Relaxed structures from a DFT study of the reaction O-H* + O-MoOCl3* → (O)2MoOCl2* + HCl (later ligand exchange; following O-H* + MoOCl4 → O-MoOCl3* + HCl; the grafted Mo is bonded to one O and one OH of the surface) on amorphous SiO2 with 4.1 OH per nm²

They can include metastable forms and reference structures, such as a clean host or a free molecule. Learned potentials proposed many of the starting structures, and made any amorphous part.

A slab (Cl3H11MoO61Si29), relaxed in r2SCAN+rVV10 with the first 34 atoms held:
105
Lattice="12.0481 0 0 -0.1842 12.0409 0 0 0 25" pbc="T T F"
H 6.495 8.504 6
H 1.397 2.37 6.221
H 5.891 4.253 6.189
H 11.44 11.547 6.235
O 0.269 11.591 6.618
O 0.771 2.226 6.933
O 8.161 3.645 7.092
H 10.633 4.226 7.212
Si 6.606 3.958 7.436
Si 6.571 8.685 7.449
Si 0.771 0.764 7.654
O 7.192 10.182 7.744
H 2.94 4.14 7.884
Si 9.444 3.98 8.027
O 5.941 2.668 8.148
O 7.549 7.546 8.092
O 5.076 8.57 8.086
O 2.237 0.405 8.21
O 6.488 5.182 8.481
O 9.145 0.083 8.704
O 11.695 0.874 8.784
O 9.067 5.368 8.81
O 3.884 10.753 8.875
O 9.703 2.679 8.951
Si 7.654 6.183 8.968
Si 7.948 10.878 9.001
Si 3.326 0.06 9.347
Si 10.2 1.178 9.301
Si 4.285 9.267 9.312
O 8.806 9.659 9.647
O 2.968 8.441 9.835
O 6.863 11.426 10.101
O 5.329 9.28 10.562
O 2.308 11.819 10.685
Si 2.999 4.289 9.332
O 2.993 5.886 9.457
O 4.476 1.164 9.663
Si 5.362 2.52 9.675
O 4.376 3.748 9.987
O 1.795 3.575 10.152
O 7.303 6.446 10.522
Si 2.849 7.017 10.57
O 10.298 1.067 10.905
O 6.505 2.643 10.854
Si 9.233 9.488 11.203
O 1.412 6.789 11.284
O 10.729 9.981 11.461
O 11.724 3.216 11.565
O 4.15 7.015 11.556
Si 1.294 3.289 11.673
O 9.01 7.976 11.706
Si 7.094 11.442 11.715
O 9.031 3.145 11.799
Si 10.443 2.313 11.94
Si 7.651 7.13 11.932
Si 4.946 8.403 11.906
Si 7.592 2.43 12.043
Si 2.015 0.273 12.146
O 7.841 0.847 12.14
O 8.239 10.391 12.083
O 1.97 1.907 12.222
O 0.336 11.785 12.356
O 6.399 8.012 12.496
O 1.681 4.559 12.629
Si 1.166 6.106 12.742
O 5.863 11.14 12.717
O 3.914 9.217 12.838
Si 11.454 10.551 12.791
O 7.953 6.055 13.096
O 11.692 6.144 13.314
O 0.266 9.29 13.315
O 2.759 11.6 13.272
O 10.68 1.766 13.424
O 7.212 2.796 13.617
O 1.953 7.135 13.735
O 10.401 11.175 13.862
Si 3.332 10.239 13.958
Si 1.146 8.421 14.368
Si 5.957 11.14 14.372
Si 10.339 0.609 14.51
H 7.796 4.21 14.604
Si 8.246 6.338 14.667
O 6.222 0.646 14.816
O 8.803 0.943 14.929
Si 7.401 1.713 14.864
Si 11.26 6.472 14.871
O 9.712 6.933 14.894
O 2.256 9.465 14.894
O 4.55 10.604 14.934
H 7.189 9.356 15.031
O 7.204 10.321 14.952
O 8.113 4.824 15.3
O 7.211 7.397 15.328
O 0.099 7.744 15.401
O 11.548 5.149 15.729
O 11.306 0.687 15.792
H 6.434 7.031 15.769
O 7.193 2.567 16.241
H 11.136 1.383 16.432
H 10.947 4.797 16.396
Cl 5.508 5.003 16.893
Mo 7.513 3.95 17.437
Cl 9.766 3.191 17.503
Cl 8.374 5.975 18.111
O 7.033 3.303 18.881

A slab (Cl3H11MoO61Si29), relaxed in r2SCAN+rVV10 with the first 34 atoms held:
105
Lattice="12.0481 0 0 -0.1842 12.0409 0 0 0 25" pbc="T T F"
H 6.495 8.504 6
H 1.397 2.37 6.221
H 5.891 4.253 6.189
H 11.44 11.547 6.235
O 0.269 11.591 6.618
O 0.771 2.226 6.933
O 8.161 3.645 7.092
H 10.633 4.226 7.212
Si 6.606 3.958 7.436
Si 6.571 8.685 7.449
Si 0.771 0.764 7.654
O 7.192 10.182 7.744
H 2.94 4.14 7.884
Si 9.444 3.98 8.027
O 5.941 2.668 8.148
O 7.549 7.546 8.092
O 5.076 8.57 8.086
O 2.237 0.405 8.21
O 6.488 5.182 8.481
O 9.145 0.083 8.704
O 11.695 0.874 8.784
O 9.067 5.368 8.81
O 3.884 10.753 8.875
O 9.703 2.679 8.951
Si 7.654 6.183 8.968
Si 7.948 10.878 9.001
Si 3.326 0.06 9.347
Si 10.2 1.178 9.301
Si 4.285 9.267 9.312
O 8.806 9.659 9.647
O 2.968 8.441 9.835
O 6.863 11.426 10.101
O 5.329 9.28 10.562
O 2.308 11.819 10.685
Si 3.011 4.293 9.33
O 3.013 5.89 9.452
O 4.474 1.163 9.66
Si 5.364 2.516 9.67
O 4.382 3.747 9.988
O 1.803 3.591 10.157
O 7.311 6.426 10.53
Si 2.855 7.017 10.566
O 6.522 2.628 10.82
O 10.325 1.082 10.904
Si 9.204 9.474 11.213
O 1.412 6.786 11.27
O 11.724 3.25 11.546
O 10.69 9.991 11.501
O 4.142 7.022 11.567
Si 1.292 3.302 11.671
O 8.996 7.962 11.713
Si 7.1 11.478 11.704
O 9.036 3.167 11.788
Si 10.446 2.344 11.924
Si 4.955 8.399 11.909
Si 7.597 2.44 12.023
Si 7.648 7.089 11.956
Si 2.011 0.278 12.145
O 7.916 0.859 12.083
O 8.194 10.371 12.102
O 1.954 1.911 12.218
O 0.332 11.785 12.369
O 6.404 8.001 12.494
O 1.672 4.57 12.641
Si 1.165 6.12 12.732
O 5.852 11.256 12.707
O 3.946 9.24 12.844
Si 11.429 10.574 12.815
O 7.931 6.034 13.14
O 11.684 6.171 13.29
O 2.761 11.609 13.27
O 10.712 1.81 13.413
O 0.23 9.315 13.365
O 7.137 2.785 13.548
O 1.945 7.161 13.718
O 10.368 11.223 13.88
Si 3.357 10.258 13.959
Si 1.161 8.445 14.374
Si 5.948 11.228 14.356
Si 10.322 0.683 14.505
H 8.017 10.369 14.484
Si 8.242 6.42 14.696
O 9.693 7.159 14.728
Si 7.38 1.815 14.843
Si 11.198 6.594 14.798
O 6.224 0.701 14.878
O 8.769 0.984 14.864
O 2.277 9.482 14.892
O 7.138 10.237 14.859
O 4.571 10.645 14.934
H 7.05 8.273 15.205
O 7.117 7.322 15.383
O 0.124 7.749 15.418
O 8.391 5.012 15.538
H 9.326 4.735 15.605
O 11.23 5.215 15.662
O 11.243 0.765 15.82
O 7.229 2.661 16.213
H 10.998 1.425 16.48
H 11.294 5.219 16.622
Cl 5.525 5.006 16.853
Mo 7.428 3.961 17.528
Cl 9.716 3.203 17.633
Cl 8.219 5.89 18.494
O 6.885 3.176 18.879

A slab (Cl3H11MoO61Si29), relaxed in r2SCAN+rVV10 with the first 34 atoms held:
105
Lattice="12.0481 0 0 -0.1842 12.0409 0 0 0 25" pbc="T T F"
H 6.495 8.504 6
H 1.397 2.37 6.221
H 5.891 4.253 6.189
H 11.44 11.547 6.236
O 0.269 11.59 6.618
O 0.771 2.226 6.933
O 8.161 3.645 7.092
H 10.634 4.226 7.212
Si 6.606 3.958 7.436
Si 6.571 8.685 7.449
Si 0.771 0.764 7.654
O 7.192 10.182 7.744
H 2.94 4.14 7.884
Si 9.444 3.98 8.027
O 5.941 2.668 8.148
O 7.549 7.546 8.092
O 5.076 8.57 8.086
O 2.237 0.405 8.21
O 6.488 5.182 8.481
O 9.145 0.083 8.704
O 11.695 0.874 8.784
O 9.067 5.368 8.81
O 3.884 10.753 8.875
O 9.703 2.679 8.951
Si 7.654 6.183 8.968
Si 7.948 10.878 9
Si 3.326 0.06 9.346
Si 10.2 1.178 9.301
Si 4.285 9.267 9.312
O 8.806 9.659 9.647
O 2.968 8.441 9.835
O 6.863 11.426 10.101
O 5.329 9.28 10.562
O 2.308 11.819 10.685
Si 3 4.29 9.332
O 2.99 5.886 9.455
O 4.476 1.164 9.664
Si 5.362 2.521 9.676
O 4.378 3.751 9.986
O 1.799 3.572 10.155
O 7.316 6.444 10.524
Si 2.848 7.017 10.571
O 10.303 1.07 10.905
O 6.503 2.641 10.859
Si 9.227 9.487 11.205
O 1.411 6.79 11.284
O 10.719 9.997 11.462
O 11.728 3.215 11.564
O 4.152 7.011 11.553
Si 1.298 3.291 11.676
O 9.012 7.981 11.716
Si 7.096 11.458 11.704
O 9.032 3.154 11.791
Si 10.442 2.322 11.934
Si 7.658 7.116 11.942
Si 4.952 8.394 11.905
Si 7.596 2.435 12.045
O 7.864 0.852 12.122
O 8.228 10.393 12.096
Si 2.023 0.274 12.15
O 1.975 1.907 12.226
O 0.338 11.794 12.371
O 6.408 8.012 12.487
O 1.676 4.563 12.631
Si 1.156 6.11 12.744
O 5.852 11.182 12.697
O 3.925 9.218 12.835
Si 11.46 10.553 12.788
O 7.963 6.05 13.105
O 11.681 6.159 13.307
O 0.272 9.296 13.306
O 2.769 11.594 13.272
O 10.669 1.777 13.424
O 7.224 2.779 13.622
O 1.948 7.137 13.735
O 10.388 11.167 13.863
Si 3.339 10.229 13.959
Si 5.942 11.163 14.343
Si 1.143 8.421 14.369
Si 10.346 0.617 14.503
H 7.707 4.248 14.648
H 8.037 10.394 14.55
Si 8.2 6.366 14.692
O 6.217 0.651 14.83
O 8.783 0.86 14.891
Si 7.413 1.709 14.878
Si 11.253 6.47 14.875
O 9.7 6.9 14.92
O 2.255 9.466 14.892
O 7.146 10.203 14.867
O 4.569 10.592 14.93
H 7.128 8.307 15.221
O 8.022 4.863 15.339
O 7.119 7.345 15.343
O 0.08 7.761 15.39
O 11.609 5.171 15.739
O 11.303 0.69 15.788
O 7.246 2.54 16.255
H 10.986 4.716 16.323
H 11.131 1.389 16.43
Cl 5.495 4.846 17.1
Cl 9.853 3.197 17.373
Mo 7.542 3.929 17.478
Cl 8.422 5.927 18.155
O 7.235 3.203 18.933

A slab (Cl2H10MoO61Si29), relaxed in r2SCAN+rVV10 with the first 34 atoms held:
103
Lattice="12.0481 0 0 -0.1842 12.0409 0 0 0 25" pbc="T T F"
H 6.495 8.504 6
H 1.397 2.37 6.221
H 5.891 4.253 6.189
H 11.44 11.547 6.236
O 0.269 11.59 6.618
O 0.771 2.226 6.933
O 8.161 3.645 7.092
H 10.634 4.226 7.212
Si 6.606 3.958 7.436
Si 6.571 8.685 7.449
Si 0.771 0.764 7.654
O 7.192 10.182 7.744
H 2.94 4.14 7.884
Si 9.444 3.98 8.027
O 5.941 2.668 8.148
O 7.549 7.546 8.092
O 5.076 8.57 8.086
O 2.237 0.405 8.21
O 6.488 5.182 8.481
O 9.145 0.083 8.704
O 11.695 0.874 8.784
O 9.067 5.368 8.81
O 3.884 10.753 8.875
O 9.703 2.679 8.951
Si 7.654 6.183 8.968
Si 7.948 10.878 9
Si 3.326 0.06 9.346
Si 10.2 1.178 9.301
Si 4.285 9.267 9.312
O 8.806 9.659 9.647
O 2.968 8.441 9.835
O 6.863 11.426 10.101
O 5.329 9.28 10.562
O 2.308 11.819 10.685
Si 3.011 4.293 9.33
O 3.006 5.889 9.458
O 4.473 1.165 9.662
Si 5.363 2.518 9.669
O 4.385 3.751 9.987
O 1.809 3.579 10.152
O 7.327 6.418 10.538
Si 2.847 7.018 10.571
O 6.525 2.631 10.817
O 10.334 1.083 10.903
Si 9.203 9.477 11.213
O 1.405 6.786 11.275
O 11.735 3.252 11.546
O 10.692 9.991 11.49
O 4.136 7.024 11.57
Si 1.303 3.301 11.67
O 9 7.967 11.722
Si 7.104 11.486 11.703
O 9.048 3.176 11.765
Si 10.455 2.349 11.916
Si 4.954 8.4 11.909
Si 7.614 2.444 12.005
Si 7.652 7.092 11.963
Si 2.013 0.276 12.145
O 7.934 0.865 12.068
O 8.191 10.373 12.101
O 1.96 1.91 12.221
O 0.332 11.786 12.365
O 6.405 8.005 12.484
O 1.69 4.568 12.633
Si 1.164 6.112 12.739
O 5.855 11.296 12.714
Si 11.44 10.563 12.803
O 3.959 9.247 12.851
O 7.931 6.067 13.178
O 11.689 6.14 13.31
O 0.246 9.31 13.348
O 2.758 11.607 13.271
O 10.705 1.812 13.407
O 7.172 2.787 13.537
O 1.949 7.155 13.719
O 10.375 11.207 13.869
Si 3.354 10.258 13.963
Si 1.155 8.434 14.375
Si 5.938 11.271 14.362
Si 10.339 0.668 14.486
H 8.037 10.499 14.554
Si 8.19 6.507 14.73
Si 7.416 1.816 14.829
Si 11.232 6.512 14.846
O 9.71 7.042 14.845
O 6.225 0.741 14.901
O 8.78 0.941 14.852
O 2.276 9.474 14.89
O 7.146 10.301 14.867
O 4.569 10.67 14.935
H 7.119 8.49 15.142
O 7.135 7.538 15.336
O 0.113 7.745 15.408
O 8.044 5.149 15.629
O 11.429 5.156 15.703
O 11.281 0.742 15.787
O 7.349 2.733 16.162
H 11.115 1.427 16.44
H 11.21 5.21 16.642
Mo 8.037 4.147 17.173
Cl 9.477 2.595 18.117
O 6.739 4.47 18.149
Cl 9.456 5.757 18.123

A slab (Cl2H10MoO61Si29), relaxed in r2SCAN+rVV10 with the first 34 atoms held:
103
Lattice="12.0481 0 0 -0.1842 12.0409 0 0 0 25" pbc="T T F"
H 6.495 8.504 6
H 1.397 2.37 6.221
H 5.891 4.253 6.189
H 11.44 11.547 6.236
O 0.269 11.59 6.618
O 0.771 2.226 6.933
O 8.161 3.645 7.092
H 10.634 4.226 7.212
Si 6.606 3.958 7.436
Si 6.571 8.685 7.449
Si 0.771 0.764 7.654
O 7.192 10.182 7.744
H 2.94 4.14 7.884
Si 9.444 3.98 8.027
O 5.941 2.668 8.148
O 7.549 7.546 8.092
O 5.076 8.57 8.086
O 2.237 0.405 8.21
O 6.488 5.182 8.481
O 9.145 0.083 8.704
O 11.695 0.874 8.784
O 9.067 5.368 8.81
O 3.884 10.753 8.875
O 9.703 2.679 8.951
Si 7.654 6.183 8.968
Si 7.948 10.878 9
Si 3.326 0.06 9.346
Si 10.2 1.178 9.301
Si 4.285 9.267 9.312
O 8.806 9.659 9.647
O 2.968 8.441 9.835
O 6.863 11.426 10.101
O 5.329 9.28 10.562
O 2.308 11.819 10.685
Si 3.01 4.298 9.33
O 3.013 5.894 9.455
O 4.473 1.163 9.66
Si 5.361 2.517 9.667
O 4.38 3.747 9.988
O 1.801 3.599 10.155
O 7.323 6.428 10.532
Si 2.85 7.019 10.573
O 6.525 2.627 10.81
O 10.332 1.089 10.905
Si 9.206 9.478 11.213
O 1.409 6.785 11.276
O 10.689 10.01 11.484
O 11.729 3.258 11.553
O 4.139 7.024 11.572
Si 1.299 3.313 11.673
O 9.005 7.968 11.722
Si 7.103 11.481 11.704
O 9.038 3.175 11.779
Si 10.449 2.354 11.92
Si 4.96 8.398 11.911
Si 7.602 2.439 12.006
Si 7.66 7.088 11.96
Si 2.015 0.288 12.142
O 7.933 0.861 12.068
O 8.191 10.369 12.103
O 1.966 1.923 12.215
O 0.329 11.814 12.364
O 6.409 7.993 12.494
O 1.678 4.576 12.646
Si 1.161 6.125 12.746
O 5.86 11.279 12.716
O 3.96 9.249 12.847
Si 11.436 10.589 12.795
O 7.956 6.028 13.138
O 11.688 6.16 13.322
O 0.253 9.338 13.327
O 2.765 11.618 13.265
O 10.702 1.832 13.419
O 7.125 2.775 13.527
O 1.943 7.177 13.719
O 10.367 11.228 13.861
Si 3.358 10.266 13.956
Si 1.154 8.465 14.363
Si 5.947 11.235 14.366
Si 10.316 0.681 14.49
H 8.01 10.364 14.472
Si 8.245 6.368 14.707
Si 7.37 1.816 14.828
O 9.712 7.041 14.819
O 6.217 0.706 14.905
O 8.762 0.98 14.854
Si 11.248 6.557 14.867
O 2.274 9.498 14.884
O 7.138 10.245 14.865
O 4.568 10.655 14.937
H 7.067 8.232 15.248
O 7.116 7.275 15.39
O 0.106 7.807 15.403
O 8.311 4.941 15.493
H 11.169 4.465 15.747
O 11.247 0.754 15.801
O 11.544 5.338 15.876
O 7.264 2.729 16.164
H 11.069 1.442 16.448
O 9.884 3.199 17.004
Mo 8.379 3.933 17.069
Cl 8.756 5.923 18.154
Cl 7.426 3.188 19.004

A slab (Cl2H10MoO61Si29), relaxed in r2SCAN+rVV10 with the first 34 atoms held:
103
Lattice="12.0481 0 0 -0.1842 12.0409 0 0 0 25" pbc="T T F"
H 6.495 8.504 6
H 1.397 2.37 6.221
H 5.891 4.253 6.189
H 11.44 11.547 6.236
O 0.269 11.59 6.618
O 0.771 2.226 6.933
O 8.161 3.645 7.092
H 10.634 4.226 7.212
Si 6.606 3.958 7.436
Si 6.571 8.685 7.449
Si 0.771 0.764 7.654
O 7.192 10.182 7.744
H 2.94 4.14 7.884
Si 9.444 3.98 8.027
O 5.941 2.668 8.148
O 7.549 7.546 8.092
O 5.076 8.57 8.086
O 2.237 0.405 8.21
O 6.488 5.182 8.481
O 9.145 0.083 8.704
O 11.695 0.874 8.784
O 9.067 5.368 8.81
O 3.884 10.753 8.875
O 9.703 2.679 8.951
Si 7.654 6.183 8.968
Si 7.948 10.878 9
Si 3.326 0.06 9.346
Si 10.2 1.178 9.301
Si 4.285 9.267 9.312
O 8.806 9.659 9.647
O 2.968 8.441 9.835
O 6.863 11.426 10.101
O 5.329 9.28 10.562
O 2.308 11.819 10.685
Si 3.015 4.299 9.329
O 3.036 5.896 9.455
O 4.473 1.16 9.657
Si 5.358 2.512 9.658
O 4.379 3.74 9.992
O 1.799 3.614 10.152
O 7.315 6.448 10.525
Si 2.861 7.021 10.569
O 6.547 2.617 10.762
O 10.343 1.096 10.903
Si 9.175 9.474 11.225
O 1.414 6.79 11.262
O 10.648 10.025 11.509
O 11.733 3.279 11.556
O 4.133 7.037 11.587
Si 1.303 3.324 11.671
Si 7.086 11.501 11.706
O 9.047 3.183 11.752
O 8.991 7.962 11.756
Si 10.456 2.363 11.918
Si 4.966 8.405 11.925
Si 7.61 2.447 11.967
Si 7.651 7.069 11.971
Si 1.998 0.296 12.133
O 7.95 0.87 12.06
O 8.137 10.349 12.108
O 1.966 1.932 12.205
O 0.303 11.84 12.34
O 6.401 7.955 12.525
O 1.698 4.589 12.641
Si 1.178 6.136 12.73
O 5.83 11.347 12.709
Si 11.395 10.64 12.806
O 3.987 9.266 12.872
O 7.935 5.91 13.063
O 11.698 6.159 13.292
O 0.226 9.396 13.347
O 2.731 11.618 13.258
O 10.713 1.847 13.414
O 7.066 2.833 13.444
O 1.917 7.21 13.715
O 10.326 11.288 13.861
Si 3.363 10.294 13.965
H 7.889 10.256 14.272
Si 1.135 8.508 14.353
Si 5.93 11.339 14.367
Si 10.256 0.739 14.504
Si 8.575 5.683 14.518
O 9.259 4.204 14.745
Si 7.322 1.935 14.787
Si 11.285 6.545 14.834
O 9.688 6.825 14.81
O 6.167 0.824 14.884
O 8.717 1.122 14.853
H 10.218 4.173 14.908
O 2.275 9.509 14.886
O 7.159 10.433 14.874
O 4.549 10.748 14.94
O 0.059 7.838 15.379
O 11.649 5.202 15.685
O 7.434 5.629 15.697
O 11.158 0.81 15.834
O 7.103 2.946 16.046
H 10.842 1.369 16.552
H 11.433 5.212 16.627
Mo 7.8 4.348 17.046
Cl 9.295 2.756 17.901
Cl 9.385 5.866 17.889
O 6.633 4.554 18.198

A slab (Cl2H10MoO61Si29), relaxed in r2SCAN+rVV10 with the first 34 atoms held:
103
Lattice="12.0481 0 0 -0.1842 12.0409 0 0 0 25" pbc="T T F"
H 6.495 8.504 6
H 1.397 2.37 6.221
H 5.891 4.253 6.189
H 11.44 11.547 6.236
O 0.269 11.59 6.618
O 0.771 2.226 6.933
O 8.161 3.645 7.092
H 10.634 4.226 7.212
Si 6.606 3.958 7.436
Si 6.571 8.685 7.449
Si 0.771 0.764 7.654
O 7.192 10.182 7.744
H 2.94 4.14 7.884
Si 9.444 3.98 8.027
O 5.941 2.668 8.148
O 7.549 7.546 8.092
O 5.076 8.57 8.086
O 2.237 0.405 8.21
O 6.488 5.182 8.481
O 9.145 0.083 8.704
O 11.695 0.874 8.784
O 9.067 5.368 8.81
O 3.884 10.753 8.875
O 9.703 2.679 8.951
Si 7.654 6.183 8.968
Si 7.948 10.878 9
Si 3.326 0.06 9.346
Si 10.2 1.178 9.301
Si 4.285 9.267 9.312
O 8.806 9.659 9.647
O 2.968 8.441 9.835
O 6.863 11.426 10.101
O 5.329 9.28 10.562
O 2.308 11.819 10.685
Si 3.011 4.294 9.33
O 3.007 5.89 9.457
O 4.473 1.164 9.661
Si 5.363 2.518 9.669
O 4.384 3.75 9.987
O 1.808 3.581 10.152
O 7.326 6.418 10.537
Si 2.847 7.018 10.571
O 6.525 2.632 10.816
O 10.334 1.083 10.903
Si 9.203 9.477 11.214
O 1.405 6.785 11.275
O 11.735 3.251 11.547
O 10.691 9.991 11.491
O 4.136 7.025 11.571
Si 1.303 3.301 11.67
O 9 7.967 11.722
Si 7.104 11.485 11.704
O 9.049 3.176 11.765
Si 10.455 2.349 11.916
Si 4.954 8.4 11.909
Si 7.614 2.445 12.004
Si 7.652 7.093 11.962
Si 2.012 0.277 12.144
O 7.934 0.865 12.067
O 8.191 10.374 12.101
O 1.961 1.91 12.221
O 0.331 11.788 12.363
O 6.405 8.006 12.484
O 1.69 4.568 12.634
Si 1.164 6.112 12.739
O 5.856 11.296 12.716
Si 11.441 10.564 12.802
O 3.959 9.248 12.851
O 7.93 6.067 13.177
O 11.689 6.141 13.31
O 0.249 9.311 13.345
O 2.756 11.606 13.271
O 10.705 1.812 13.408
O 7.172 2.787 13.536
O 1.948 7.155 13.719
O 10.38 11.207 13.872
Si 3.353 10.258 13.963
Si 1.156 8.434 14.374
Si 5.936 11.272 14.364
Si 10.339 0.668 14.487
H 8.038 10.514 14.59
Si 8.191 6.506 14.729
O 8.777 0.934 14.846
Si 7.415 1.816 14.827
Si 11.23 6.514 14.845
O 9.709 7.046 14.842
O 6.223 0.744 14.902
O 2.276 9.474 14.891
O 7.141 10.302 14.874
O 4.566 10.672 14.935
H 7.116 8.487 15.144
O 7.133 7.534 15.337
O 0.111 7.748 15.406
O 8.05 5.147 15.625
O 11.425 5.159 15.705
O 11.271 0.749 15.794
O 7.358 2.73 16.162
H 11.084 1.421 16.456
H 11.212 5.218 16.645
Mo 8.039 4.148 17.172
Cl 9.479 2.6 18.125
O 6.736 4.471 18.141
Cl 9.449 5.764 18.125

A slab (Cl2H10MoO61Si29), relaxed in r2SCAN+rVV10 with the first 34 atoms held:
103
Lattice="12.0481 0 0 -0.1842 12.0409 0 0 0 25" pbc="T T F"
H 6.495 8.504 6
H 1.397 2.37 6.221
H 5.891 4.253 6.189
H 11.44 11.547 6.236
O 0.269 11.59 6.618
O 0.771 2.226 6.933
O 8.161 3.645 7.092
H 10.634 4.226 7.212
Si 6.606 3.958 7.436
Si 6.571 8.685 7.449
Si 0.771 0.764 7.654
O 7.192 10.182 7.744
H 2.94 4.14 7.884
Si 9.444 3.98 8.027
O 5.941 2.668 8.148
O 7.549 7.546 8.092
O 5.076 8.57 8.086
O 2.237 0.405 8.21
O 6.488 5.182 8.481
O 9.145 0.083 8.704
O 11.695 0.874 8.784
O 9.067 5.368 8.81
O 3.884 10.753 8.875
O 9.703 2.679 8.951
Si 7.654 6.183 8.968
Si 7.948 10.878 9
Si 3.326 0.06 9.346
Si 10.2 1.178 9.301
Si 4.285 9.267 9.312
O 8.806 9.659 9.647
O 2.968 8.441 9.835
O 6.863 11.426 10.101
O 5.329 9.28 10.562
O 2.308 11.819 10.685
Si 3.008 4.291 9.327
O 2.998 5.888 9.444
O 4.469 1.166 9.66
Si 5.357 2.518 9.663
O 4.381 3.752 9.987
O 1.806 3.574 10.147
O 7.338 6.421 10.54
Si 2.845 7.014 10.56
O 6.53 2.633 10.792
O 10.325 1.084 10.905
Si 9.212 9.493 11.214
O 1.397 6.778 11.258
O 11.739 3.25 11.55
O 10.693 10.02 11.507
O 4.135 7.012 11.556
Si 1.309 3.295 11.668
O 9.017 7.978 11.721
Si 7.094 11.475 11.713
O 9.04 3.174 11.754
Si 10.451 2.354 11.916
Si 4.953 8.388 11.902
Si 7.601 2.454 11.991
Si 7.673 7.103 11.959
Si 2.018 0.271 12.149
O 7.888 0.87 12.111
O 8.191 10.374 12.089
O 1.968 1.907 12.223
O 0.339 11.789 12.392
O 6.399 7.978 12.486
O 1.713 4.566 12.624
Si 1.173 6.107 12.723
O 5.844 11.228 12.706
Si 11.401 10.605 12.841
O 3.95 9.217 12.851
O 7.998 6.072 13.166
O 11.714 6.091 13.34
O 2.774 11.599 13.265
O 10.689 1.84 13.414
O 0.166 9.333 13.423
O 7.123 2.863 13.499
O 1.932 7.18 13.692
O 10.334 11.276 13.877
Si 3.365 10.248 13.957
Si 1.131 8.444 14.377
Si 5.959 11.269 14.359
Si 10.274 0.722 14.509
Si 8.244 6.468 14.723
O 6.17 0.776 14.798
Si 7.33 1.875 14.796
O 8.761 1.157 14.929
Si 11.373 6.363 14.93
O 2.269 9.474 14.879
H 7.496 9.639 14.866
O 4.585 10.641 14.926
O 7.278 10.583 14.939
O 9.797 6.594 15.058
O 7.554 7.888 15.126
H 6.596 7.789 15.248
Cl 4.876 6.232 15.285
O 0.141 7.696 15.431
Cl 4.154 3.232 15.695
O 7.58 5.324 15.668
O 11.234 0.782 15.805
O 11.755 5.08 15.842
O 7.038 2.824 16.101
Mo 6.057 4.403 16.229
H 0.596 5.025 16.196
H 11.166 1.545 16.381
O 5.932 4.688 17.855
